Relaxed point defects in ZnO2 (Pa-3)

Each is one defect in a periodic cell, named by the atoms that it adds and removes. Nearby atoms may have rearranged, and its site needn't be the most stable one. Unless it was free, the lattice is the bulk crystal's, which may come from another functional.

One O vacancy (O63Zn32, charge -1, atomic moments summing to 0.9 μB), relaxed in r2SCAN:
95
Lattice="9.7452 0 0 0 9.7452 0 0 0 9.7452" pbc="T T T"
Zn 0.017 0.022 0.003
Zn 4.882 0.002 0.009
Zn 7.34 2.434 0.027
Zn 0.003 4.89 0.002
Zn 7.311 7.318 0.006
Zn 2.436 7.324 0.058
Zn 2.439 2.453 0.167
O 4.478 2.01 0.419
O 2.884 4.49 0.398
O 7.739 4.452 0.428
O 4.456 6.879 0.442
O 9.314 6.898 0.43
O 7.755 9.316 0.431
O 9.366 2.037 0.482
O 2.862 9.363 0.506
O 6.875 2.022 2.01
O 5.275 4.393 2.007
O 0.402 4.483 2.006
O 2.006 6.857 2.016
O 6.872 6.876 2.009
O 5.319 9.316 2.008
O 0.429 9.351 1.993
O 2.365 2.516 2.247
Zn 7.311 0.024 2.438
Zn 4.794 2.405 2.41
Zn 2.421 4.687 2.424
Zn 7.311 4.852 2.439
Zn 0.02 7.333 2.434
Zn 4.85 7.297 2.441
Zn 2.438 0.109 2.503
Zn 0.233 2.438 2.469
O 9.29 0.485 2.812
O 4.459 0.427 2.874
O 7.751 2.87 2.869
O 4.387 5.241 2.853
O 9.293 5.344 2.866
O 2.866 7.737 2.861
O 7.735 7.743 2.862
O 1.838 0.635 4.265
O 5.254 2.85 4.389
O 2.024 5.277 4.409
O 6.872 5.308 4.438
O 0.431 7.748 4.446
O 5.322 7.681 4.433
O 6.85 0.424 4.459
O 0.379 2.947 4.469
Zn 7.305 2.437 4.847
Zn 0.065 0.049 4.862
Zn 2.379 2.37 4.889
Zn 4.872 4.842 4.871
Zn 9.743 4.914 4.873
Zn 7.314 7.322 4.87
Zn 2.459 7.361 4.875
Zn 4.81 9.701 4.906
O 4.409 2.01 5.288
O 9.29 2.06 5.324
O 2.846 4.363 5.26
O 7.725 4.446 5.302
O 4.488 6.809 5.307
O 9.311 6.892 5.309
O 7.768 9.333 5.29
O 3.035 9.138 5.496
O 2.009 2.014 6.929
O 6.885 2.018 6.876
O 5.311 4.427 6.878
O 0.426 4.452 6.883
O 2.015 6.857 6.919
O 6.89 6.883 6.882
O 0.437 9.328 6.896
O 5.369 9.309 6.935
Zn 7.338 0.005 7.306
Zn 0.007 2.44 7.322
Zn 4.864 2.43 7.315
Zn 2.437 4.856 7.31
Zn 7.309 4.875 7.305
Zn 0.018 7.316 7.309
Zn 4.864 7.317 7.302
Zn 2.474 9.744 7.285
O 7.742 2.873 7.748
O 4.445 5.298 7.722
O 9.312 5.31 7.745
O 7.755 7.733 7.745
O 4.493 0.433 7.77
O 9.318 0.44 7.757
O 2.872 2.879 7.783
O 2.872 7.695 7.807
O 6.899 0.441 9.322
O 2.034 0.471 9.345
O 0.461 2.886 9.333
O 5.335 2.874 9.309
O 2 5.335 9.301
O 6.876 5.31 9.314
O 5.308 7.744 9.323
O 0.432 7.756 9.316
Zn 4.874 4.876 9.733
